Relaxed structures: amorphous PTaO5 on GaN

The learned potential PET-MAD made the insulator by melting and quenching. DFT then relaxed each cell, the stacks only partly.

A periodic stack with two interfaces, and hydrogen caps where the channel is cut (Ga120H18N120O89P16Ta16), relaxed in r2SCAN:
379
Lattice="9.5674 5.5237 0 -9.5674 5.5237 0 0 0 46.9501" pbc="T T T"
Ga -6.415 5.537 0.019
Ga 3.194 5.505 0.039
Ga 6.348 5.509 0.118
Ga -1.597 8.261 0.143
Ga 4.773 2.755 0.181
N -0.014 1.792 0.577
N -3.161 1.854 0.59
N 3.142 1.853 0.637
N -4.789 4.624 0.638
N -1.618 4.618 0.616
N 1.594 4.595 0.63
N 0.049 7.347 0.614
N 3.232 7.336 0.646
N 7.942 4.591 0.691
N -3.194 7.346 0.687
N 1.553 10.135 0.652
N 4.762 4.606 0.761
Ga -0.002 1.831 2.556
Ga 3.17 1.841 2.597
Ga -3.184 1.853 2.574
Ga -4.781 4.609 2.58
Ga -1.601 4.607 2.571
Ga 1.597 4.601 2.582
Ga 7.974 4.608 2.625
Ga -3.189 7.354 2.627
Ga 0.02 7.356 2.585
Ga 3.198 7.361 2.59
Ga 1.585 10.13 2.59
Ga 4.777 4.61 2.659
N 0 0 3.237
N -4.784 2.762 3.237
N -1.595 2.762 3.237
N 1.595 2.762 3.237
N 4.784 2.762 3.237
N -6.378 5.524 3.237
N -3.189 5.524 3.237
N 0 5.524 3.237
N 3.189 5.524 3.237
N 6.378 5.524 3.237
N -1.595 8.286 3.237
N 1.595 8.286 3.237
Ga 0 0 5.194
Ga -4.784 2.762 5.194
Ga -1.595 2.762 5.194
Ga 1.595 2.762 5.194
Ga 4.784 2.762 5.194
Ga -6.378 5.524 5.194
Ga -3.189 5.524 5.194
Ga 0 5.524 5.194
Ga 3.189 5.524 5.194
Ga 6.378 5.524 5.194
Ga -1.595 8.286 5.194
Ga 1.595 8.286 5.194
N -3.189 1.841 5.835
N 0 1.841 5.835
N 3.189 1.841 5.835
N -7.973 4.603 5.835
N -4.784 4.603 5.835
N -1.595 4.603 5.835
N 1.595 4.603 5.835
N 4.784 4.603 5.835
N 7.973 4.603 5.835
N -3.189 7.365 5.835
N 0 7.365 5.835
N 3.189 7.365 5.835
Ga -3.189 1.841 7.792
Ga 0 1.841 7.792
Ga 3.189 1.841 7.792
Ga -7.973 4.603 7.792
Ga -4.784 4.603 7.792
Ga -1.595 4.603 7.792
Ga 1.595 4.603 7.792
Ga 4.784 4.603 7.792
Ga 7.973 4.603 7.792
Ga -3.189 7.365 7.792
Ga 0 7.365 7.792
Ga 3.189 7.365 7.792
N 0 0 8.432
N -4.784 2.762 8.432
N -1.595 2.762 8.432
N 1.595 2.762 8.432
N 4.784 2.762 8.432
N -6.378 5.524 8.432
N -3.189 5.524 8.432
N 0 5.524 8.432
N 3.189 5.524 8.432
N 6.378 5.524 8.432
N -1.595 8.286 8.432
N 1.595 8.286 8.432
Ga 0 0 10.389
Ga -4.784 2.762 10.389
Ga -1.595 2.762 10.389
Ga 1.595 2.762 10.389
Ga 4.784 2.762 10.389
Ga -6.378 5.524 10.389
Ga -3.189 5.524 10.389
Ga 0 5.524 10.389
Ga 3.189 5.524 10.389
Ga 6.378 5.524 10.389
Ga -1.595 8.286 10.389
Ga 1.595 8.286 10.389
N -3.189 1.841 11.029
N 0 1.841 11.029
N 3.189 1.841 11.029
N -7.973 4.603 11.029
N -4.784 4.603 11.029
N -1.595 4.603 11.029
N 1.595 4.603 11.029
N 4.784 4.603 11.029
N 7.973 4.603 11.029
N -3.189 7.365 11.029
N 0 7.365 11.029
N 3.189 7.365 11.029
H -3.189 1.841 12.049
H 0 1.841 12.049
H 3.189 1.841 12.049
H -7.973 4.603 12.049
H -1.595 4.603 12.049
H 4.784 4.603 12.049
H -3.189 7.365 12.049
H 0 7.365 12.049
H 3.189 7.365 12.049
H -3.189 1.841 16.009
H 0 1.841 16.009
H 3.189 1.841 16.009
H -7.973 4.603 16.009
H -1.595 4.603 16.009
H 4.784 4.603 16.009
H -3.189 7.365 16.009
H 0 7.365 16.009
H 3.189 7.365 16.009
N -3.189 1.841 17.029
N 0 1.841 17.029
N 3.189 1.841 17.029
N -7.973 4.603 17.029
N -4.784 4.603 17.029
N -1.595 4.603 17.029
N 1.595 4.603 17.029
N 4.784 4.603 17.029
N 7.973 4.603 17.029
N -3.189 7.365 17.029
N 0 7.365 17.029
N 3.189 7.365 17.029
Ga 0 0 17.669
Ga -4.784 2.762 17.669
Ga -1.595 2.762 17.669
Ga 1.595 2.762 17.669
Ga 4.784 2.762 17.669
Ga -6.378 5.524 17.669
Ga -3.189 5.524 17.669
Ga 0 5.524 17.669
Ga 3.189 5.524 17.669
Ga 6.378 5.524 17.669
Ga -1.595 8.286 17.669
Ga 1.595 8.286 17.669
N 0 0 19.626
N -4.784 2.762 19.626
N -1.595 2.762 19.626
N 1.595 2.762 19.626
N 4.784 2.762 19.626
N -6.378 5.524 19.626
N -3.189 5.524 19.626
N 0 5.524 19.626
N 3.189 5.524 19.626
N 6.378 5.524 19.626
N -1.595 8.286 19.626
N 1.595 8.286 19.626
Ga -3.189 1.841 20.266
Ga 0 1.841 20.266
Ga 3.189 1.841 20.266
Ga -7.973 4.603 20.266
Ga -4.784 4.603 20.266
Ga -1.595 4.603 20.266
Ga 1.595 4.603 20.266
Ga 4.784 4.603 20.266
Ga 7.973 4.603 20.266
Ga -3.189 7.365 20.266
Ga 0 7.365 20.266
Ga 3.189 7.365 20.266
N -3.189 1.841 22.223
N 0 1.841 22.223
N 3.189 1.841 22.223
N -7.973 4.603 22.223
N -4.784 4.603 22.223
N -1.595 4.603 22.223
N 1.595 4.603 22.223
N 4.784 4.603 22.223
N 7.973 4.603 22.223
N -3.189 7.365 22.223
N 0 7.365 22.223
N 3.189 7.365 22.223
Ga 0 0 22.863
Ga -4.784 2.762 22.863
Ga -1.595 2.762 22.863
Ga 1.595 2.762 22.863
Ga 4.784 2.762 22.863
Ga -6.378 5.524 22.863
Ga -3.189 5.524 22.863
Ga 0 5.524 22.863
Ga 3.189 5.524 22.863
Ga 6.378 5.524 22.863
Ga -1.595 8.286 22.863
Ga 1.595 8.286 22.863
N 0 0 24.82
N -4.784 2.762 24.82
N -1.595 2.762 24.82
N 1.595 2.762 24.82
N 4.784 2.762 24.82
N -6.378 5.524 24.82
N -3.189 5.524 24.82
N 0 5.524 24.82
N 3.189 5.524 24.82
N 6.378 5.524 24.82
N -1.595 8.286 24.82
N 1.595 8.286 24.82
Ga 0.004 1.844 25.45
Ga 1.59 4.606 25.436
Ga 4.776 4.609 25.427
Ga -6.371 7.363 25.435
Ga -1.598 10.12 25.441
Ga -3.18 1.851 25.484
Ga -7.96 4.596 25.492
Ga -4.789 4.617 25.498
Ga -1.601 4.588 25.496
Ga -3.182 7.367 25.458
Ga -0.009 7.372 25.515
Ga 3.194 7.37 25.469
N 4.75 4.643 27.339
N -6.343 7.38 27.348
N 0.061 1.827 27.381
N 1.564 4.622 27.357
N 7.964 4.607 27.359
N -3.173 7.371 27.382
N 3.216 7.385 27.409
N -3.148 1.872 27.451
N -1.616 4.542 27.47
N -4.804 4.654 27.469
N -0.034 7.381 27.533
N 1.629 10.096 27.476
Ga 1.644 2.791 27.959
Ga 4.793 2.793 27.954
Ga 3.164 5.529 27.983
Ga 6.362 5.541 27.96
Ga -0.001 11.019 27.961
Ga -4.761 2.793 28.072
Ga -3.184 5.547 28.061
Ga -0.021 5.494 28.054
Ga -6.392 5.598 28.123
Ga -1.659 8.338 28.136
Ga 1.627 8.252 28.124
Ga -1.507 2.685 28.156
O 2.071 2.894 29.738
O 4.969 3.135 29.742
O -0.197 5.068 29.832
O 6.233 5.347 29.774
O 2.709 5.578 29.771
O -0.13 10.875 29.784
O -1.028 2.17 29.932
O -4.671 2.968 29.865
O -3.103 5.913 29.86
O -6.576 6.069 29.933
O -2.104 8.679 29.934
O 1.785 7.922 29.964
P 6.166 3.909 30.351
P -0.397 1.007 30.724
P 2.434 1.765 30.713
P 2.316 6.695 30.731
O 1.027 1.368 31.329
P -0.153 5.201 31.354
P -2.998 5.917 31.381
O 1.102 6.186 31.641
O 3.486 6.97 31.645
Ta -4.602 2.954 31.733
O -1.44 6.103 31.728
O 5.924 4.055 31.832
O 3.257 2.204 31.871
O -3.475 4.571 31.898
O 8.444 6.103 31.961
O -2.981 2.075 32.063
O -3.741 7.009 32.06
O -0.105 3.988 32.161
O -6.223 3.919 32.344
Ta 4.829 2.962 33.188
Ta -1.901 1.587 33.617
O 4.045 4.735 33.63
O 4.891 8.033 33.781
O -5.131 5.292 34.233
Ta 3.179 9.112 34.182
O -3.483 8.422 34.341
O -0.518 0.54 34.408
O 6.354 6.146 34.397
O -0.669 8.326 34.366
Ta 4.365 6.255 34.636
O 2.717 7.282 34.581
O 3.52 2.31 34.724
O 1.638 10.018 34.654
O -1.617 3.107 34.804
O -0.518 5.854 35.382
Ta -0.109 10.071 35.458
P -0.688 7.398 35.603
P -4.713 5.088 35.675
O -3.212 5.104 35.838
O -5.413 3.797 36.088
O 7.583 4.572 36.085
P 3.759 2.184 36.213
Ta -1.463 4.318 36.28
O -2.079 7.471 36.278
O 4.419 5.832 36.425
O 0.343 8.108 36.475
O -5.285 6.239 36.576
O 4.838 3.09 36.76
O 2.469 2.274 37.013
O -9.214 5.347 37.095
O 0.057 3.488 37.158
Ta -2.77 8.98 37.32
O -2.529 3.324 37.611
O -1.404 5.643 37.916
O 3.215 7.351 38.146
Ta 4.105 5.586 38.444
O -1.158 9.279 38.4
Ta 1.281 3.034 38.456
O 2.698 4.368 38.475
O 5.837 4.688 38.46
O 1.95 9.513 38.72
O -2.937 7.566 38.753
P -2.333 6.21 38.98
Ta 0.113 10.488 38.997
O 5.83 7.056 39.147
O 0.997 1.351 39.159
O -3.572 5.31 39.152
P 2.936 8.46 39.165
Ta -3.34 3.365 39.283
O -5.315 3.587 39.606
O 8.211 5.804 39.905
O 0.501 4.034 40.056
O 4.334 5.477 40.294
O -1.519 6.214 40.302
O 2.348 7.664 40.36
Ta 6.357 5.671 40.486
O -2.071 3.612 40.635
O 0.329 9.369 40.747
O 6.315 3.672 41.22
Ta -0.612 4.799 41.339
Ta 1.153 8.126 41.775
O 0.483 6.34 41.881
O 6.393 6.528 41.995
O 2.688 8.923 42.626
P -3.338 8.931 42.676
O -2.095 5.404 42.843
O 0.003 3.765 42.999
O -3.494 7.465 43.081
O 4.971 4.217 43.232
O -4.607 5.157 43.198
O 0.133 8.693 43.431
O -2.115 9.625 43.367
P -3.317 5.844 43.569
Ta -6.072 3.95 44.245
P -0.891 9.28 44.34
P 0.001 3.735 44.527
P 4.78 4.481 44.788
O -4.688 3.028 45.11
O -1.275 3.029 45.063
O 1.241 2.954 45.052
O 0.054 5.182 45.094
O 3.501 5.249 45.1
O -3.145 5.927 45.084
O -0.434 10.539 45.068
O -6.461 5.544 45.152
O 2.174 8.536 45.228
O 4.742 3.045 45.314
O 6.013 5.259 45.25
O -1.468 8.223 45.264
Ga -4.769 2.771 46.917
Ga -1.579 2.78 46.883
Ga 1.567 2.761 46.882
Ga -3.21 5.537 46.906
Ga -0.002 5.51 46.92
Ga 1.659 8.297 46.943
Ga -0.049 10.981 46.913

A periodic stack with two interfaces, and hydrogen caps where the channel is cut (Ga120H18N120O89P16Ta16), relaxed in r2SCAN:
379
Lattice="9.5674 5.5237 0 -9.5674 5.5237 0 0 0 47.4955" pbc="T T T"
Ga -4.732 2.803 0.038
Ga -3.22 5.501 0.093
Ga -1.578 8.275 0.058
Ga -4.747 8.284 0.15
Ga -0.044 10.979 0.198
N 1.587 4.517 0.495
N -1.568 4.581 0.543
N 0.093 7.392 0.544
N -3.116 1.847 0.6
N 4.763 4.631 0.579
N -4.874 4.66 0.609
N -3.149 7.341 0.745
N 3.272 7.319 0.671
N -6.32 7.386 0.724
N -1.672 10.08 0.706
N 1.589 10.116 0.707
N 0.008 1.778 0.772
Ga 1.598 4.587 2.53
Ga -3.171 1.839 2.564
Ga -7.965 4.601 2.628
Ga -4.808 4.616 2.578
Ga -1.585 4.594 2.559
Ga 4.778 4.619 2.566
Ga 7.952 4.597 2.628
Ga -6.374 7.362 2.633
Ga -3.184 7.364 2.647
Ga 0.018 7.372 2.556
Ga 3.201 7.355 2.597
Ga -0.001 1.841 2.654
N 0 0 3.237
N -4.784 2.762 3.237
N -1.595 2.762 3.237
N 1.595 2.762 3.237
N 4.784 2.762 3.237
N -6.378 5.524 3.237
N -3.189 5.524 3.237
N 0 5.524 3.237
N 3.189 5.524 3.237
N 6.378 5.524 3.237
N -1.595 8.286 3.237
N 1.595 8.286 3.237
Ga 0 0 5.194
Ga -4.784 2.762 5.194
Ga -1.595 2.762 5.194
Ga 1.595 2.762 5.194
Ga 4.784 2.762 5.194
Ga -6.378 5.524 5.194
Ga -3.189 5.524 5.194
Ga 0 5.524 5.194
Ga 3.189 5.524 5.194
Ga 6.378 5.524 5.194
Ga -1.595 8.286 5.194
Ga 1.595 8.286 5.194
N -3.189 1.841 5.835
N 0 1.841 5.835
N 3.189 1.841 5.835
N -7.973 4.603 5.835
N -4.784 4.603 5.835
N -1.595 4.603 5.835
N 1.595 4.603 5.835
N 4.784 4.603 5.835
N 7.973 4.603 5.835
N -3.189 7.365 5.835
N 0 7.365 5.835
N 3.189 7.365 5.835
Ga -3.189 1.841 7.792
Ga 0 1.841 7.792
Ga 3.189 1.841 7.792
Ga -7.973 4.603 7.792
Ga -4.784 4.603 7.792
Ga -1.595 4.603 7.792
Ga 1.595 4.603 7.792
Ga 4.784 4.603 7.792
Ga 7.973 4.603 7.792
Ga -3.189 7.365 7.792
Ga 0 7.365 7.792
Ga 3.189 7.365 7.792
N 0 0 8.432
N -4.784 2.762 8.432
N -1.595 2.762 8.432
N 1.595 2.762 8.432
N 4.784 2.762 8.432
N -6.378 5.524 8.432
N -3.189 5.524 8.432
N 0 5.524 8.432
N 3.189 5.524 8.432
N 6.378 5.524 8.432
N -1.595 8.286 8.432
N 1.595 8.286 8.432
Ga 0 0 10.389
Ga -4.784 2.762 10.389
Ga -1.595 2.762 10.389
Ga 1.595 2.762 10.389
Ga 4.784 2.762 10.389
Ga -6.378 5.524 10.389
Ga -3.189 5.524 10.389
Ga 0 5.524 10.389
Ga 3.189 5.524 10.389
Ga 6.378 5.524 10.389
Ga -1.595 8.286 10.389
Ga 1.595 8.286 10.389
N -3.189 1.841 11.029
N 0 1.841 11.029
N 3.189 1.841 11.029
N -7.973 4.603 11.029
N -4.784 4.603 11.029
N -1.595 4.603 11.029
N 1.595 4.603 11.029
N 4.784 4.603 11.029
N 7.973 4.603 11.029
N -3.189 7.365 11.029
N 0 7.365 11.029
N 3.189 7.365 11.029
H -3.189 1.841 12.049
H 0 1.841 12.049
H 3.189 1.841 12.049
H -7.973 4.603 12.049
H -1.595 4.603 12.049
H 4.784 4.603 12.049
H -3.189 7.365 12.049
H 0 7.365 12.049
H 3.189 7.365 12.049
H -3.189 1.841 16.009
H 0 1.841 16.009
H 3.189 1.841 16.009
H -7.973 4.603 16.009
H -1.595 4.603 16.009
H 4.784 4.603 16.009
H -3.189 7.365 16.009
H 0 7.365 16.009
H 3.189 7.365 16.009
N -3.189 1.841 17.029
N 0 1.841 17.029
N 3.189 1.841 17.029
N -7.973 4.603 17.029
N -4.784 4.603 17.029
N -1.595 4.603 17.029
N 1.595 4.603 17.029
N 4.784 4.603 17.029
N 7.973 4.603 17.029
N -3.189 7.365 17.029
N 0 7.365 17.029
N 3.189 7.365 17.029
Ga 0 0 17.669
Ga -4.784 2.762 17.669
Ga -1.595 2.762 17.669
Ga 1.595 2.762 17.669
Ga 4.784 2.762 17.669
Ga -6.378 5.524 17.669
Ga -3.189 5.524 17.669
Ga 0 5.524 17.669
Ga 3.189 5.524 17.669
Ga 6.378 5.524 17.669
Ga -1.595 8.286 17.669
Ga 1.595 8.286 17.669
N 0 0 19.626
N -4.784 2.762 19.626
N -1.595 2.762 19.626
N 1.595 2.762 19.626
N 4.784 2.762 19.626
N -6.378 5.524 19.626
N -3.189 5.524 19.626
N 0 5.524 19.626
N 3.189 5.524 19.626
N 6.378 5.524 19.626
N -1.595 8.286 19.626
N 1.595 8.286 19.626
Ga -3.189 1.841 20.266
Ga 0 1.841 20.266
Ga 3.189 1.841 20.266
Ga -7.973 4.603 20.266
Ga -4.784 4.603 20.266
Ga -1.595 4.603 20.266
Ga 1.595 4.603 20.266
Ga 4.784 4.603 20.266
Ga 7.973 4.603 20.266
Ga -3.189 7.365 20.266
Ga 0 7.365 20.266
Ga 3.189 7.365 20.266
N -3.189 1.841 22.223
N 0 1.841 22.223
N 3.189 1.841 22.223
N -7.973 4.603 22.223
N -4.784 4.603 22.223
N -1.595 4.603 22.223
N 1.595 4.603 22.223
N 4.784 4.603 22.223
N 7.973 4.603 22.223
N -3.189 7.365 22.223
N 0 7.365 22.223
N 3.189 7.365 22.223
Ga 0 0 22.863
Ga -4.784 2.762 22.863
Ga -1.595 2.762 22.863
Ga 1.595 2.762 22.863
Ga 4.784 2.762 22.863
Ga -6.378 5.524 22.863
Ga -3.189 5.524 22.863
Ga 0 5.524 22.863
Ga 3.189 5.524 22.863
Ga 6.378 5.524 22.863
Ga -1.595 8.286 22.863
Ga 1.595 8.286 22.863
N 0 0 24.82
N -4.784 2.762 24.82
N -1.595 2.762 24.82
N 1.595 2.762 24.82
N 4.784 2.762 24.82
N -6.378 5.524 24.82
N -3.189 5.524 24.82
N 0 5.524 24.82
N 3.189 5.524 24.82
N 6.378 5.524 24.82
N -1.595 8.286 24.82
N 1.595 8.286 24.82
Ga -1.604 4.612 25.395
Ga -0.003 7.364 25.429
Ga 3.193 7.37 25.43
Ga 0.01 1.85 25.494
Ga 3.184 1.852 25.518
Ga -7.979 4.608 25.485
Ga -4.785 4.605 25.494
Ga 1.589 4.59 25.489
Ga 4.79 4.605 25.467
Ga 7.967 4.607 25.461
Ga -3.187 7.367 25.477
Ga 6.366 7.369 25.458
N -1.643 4.654 27.272
N -0.013 7.372 27.343
N 3.184 7.394 27.336
N -3.239 1.873 27.395
N -0.004 1.875 27.449
N 4.789 4.642 27.425
N 7.933 4.626 27.401
N -3.179 7.388 27.432
N 3.186 1.873 27.477
N -4.809 4.626 27.486
N 1.571 4.612 27.458
N 1.546 10.144 27.482
Ga -1.629 2.83 27.93
Ga -0.057 5.541 27.936
Ga 3.175 5.546 27.961
Ga -3.197 5.556 28.05
Ga 9.499 5.562 28.049
Ga -1.578 8.303 28.042
Ga 1.564 8.261 27.967
Ga 4.819 2.817 28.105
Ga -6.412 5.56 28.086
Ga 6.374 5.574 28.05
Ga 4.75 8.3 28.089
Ga 1.584 2.837 28.338
O -2.177 3.375 29.599
O -0.52 5.419 29.705
O -0.91 8.54 29.727
O 2.898 3.186 29.78
O 3.368 5.85 29.795
O 1.738 7.802 29.778
O -4.003 8.716 29.841
O -6.542 5.606 29.934
O 9.175 5.642 29.93
O 6.664 6.046 29.87
O 4.233 8.208 29.931
O 0.472 2.886 29.957
O -2.989 5.645 29.958
P -1.785 4.726 30.267
P 3.082 7.27 30.334
P 7.893 5.978 30.761
Ta 4.163 3.236 31.059
Ta -0.344 9.041 31.399
O -1.416 1.657 31.639
O 1.355 9.802 31.611
Ta 0.13 2.988 31.732
O -1.421 4.353 31.707
O 7.769 4.753 31.725
Ta -6.88 5.702 31.723
O 2.876 7.14 31.846
O -5.488 7.123 31.936
O -0.718 7.184 31.978
O 1.404 1.485 32.078
O 1.361 4.481 32.063
O 3.958 4.597 32.389
O -5.815 4.554 33.037
Ta 2.482 5.623 33.084
P -0.441 7.396 33.51
O -0.341 8.919 33.525
O -0.015 3.09 33.849
O 0.874 6.707 33.83
O 3.73 6.463 34.331
O -1.614 6.894 34.36
P -5.36 4.593 34.508
O -3.897 5.021 34.648
O 6.14 7.362 34.597
O 1.918 4.567 34.693
P 1.057 3.328 34.867
O -4.399 7.682 34.922
O 2.004 2.164 35.03
P 4.786 7.253 35.112
O -6.28 5.544 35.249
O 4.042 8.711 35.209
Ta -3.091 6.579 35.673
Ta -5.923 7.349 36.193
O 0.307 3.525 36.285
O -1.79 4.999 36.288
O 4.685 6.626 36.559
O 3.884 3.646 36.784
O -4.519 6.367 37.026
O -2.202 7.636 37.046
P -0.69 4.423 37.082
O 2.228 1.476 37.529
O 6.282 4.427 37.613
O 0.185 5.6 37.71
Ta 4.579 5.139 37.793
O 2.643 5.737 38.06
O -1.187 3.528 38.209
O -8.143 4.879 38.744
Ta -2.394 8.568 38.673
P 1.381 5.428 38.791
P -7.801 6.289 38.827
O 1.199 4.013 39.31
O 5.445 6.259 39.332
O 4.065 3.896 39.429
O 0.571 1.616 39.452
O -3.694 7.561 39.538
O -0.881 7.849 39.479
O -6.589 6.65 39.773
O 7.381 4.76 39.92
O 1.236 6.425 39.932
Ta -0.512 3.087 40.02
O -1.995 1.822 40.226
P 6.634 6.058 40.283
Ta 4.18 2.414 40.467
O -0.991 5.01 40.494
Ta -0.391 6.751 41.01
O 2.738 3.057 41.718
O 6.188 5.994 41.742
O 0.527 8.535 41.653
O 0.255 3.157 41.844
O -7.028 4.42 41.947
O -5.156 6.132 41.865
O -2.008 7.557 41.865
O 5.31 3.159 41.95
P -5.64 4.933 42.596
P 1.558 3.02 42.653
O -4.76 3.67 42.653
O 0.316 6.178 42.707
P -3.009 8.304 42.696
P 1.362 9.177 42.72
O 1.474 1.726 43.436
O -2.511 9.542 43.412
O 2.084 7.984 43.559
O 0.688 10.171 43.611
O -1.461 1.15 43.728
O 1.733 4.175 43.68
Ta 6.448 5.901 43.775
O -3.387 7.229 43.787
O 4.818 6.915 43.851
O -5.944 5.038 44.123
Ta 1.411 5.999 44.279
Ta 4.072 8.571 44.537
Ta 0.223 0.972 44.845
P -3.29 7.309 45.346
O 0.11 5.84 45.53
O 6.35 5.548 45.601
O 2.825 5.912 45.56
O -1.997 8.026 45.732
O -0.548 2.432 45.776
O -4.152 3.139 45.777
O -3.297 5.844 45.757
O -4.544 8.069 45.791
O 2.748 8.781 45.934
O -0.293 10.619 45.908
O 1.836 1.203 46.12
Ga -1.473 2.704 47.425
Ga 0.022 5.535 47.403
Ga 3.168 5.537 47.379
Ga 6.382 5.523 47.437
Ga -6.545 5.623 47.43
Ga 1.594 2.568 47.488
Ga 1.77 8.341 47.472
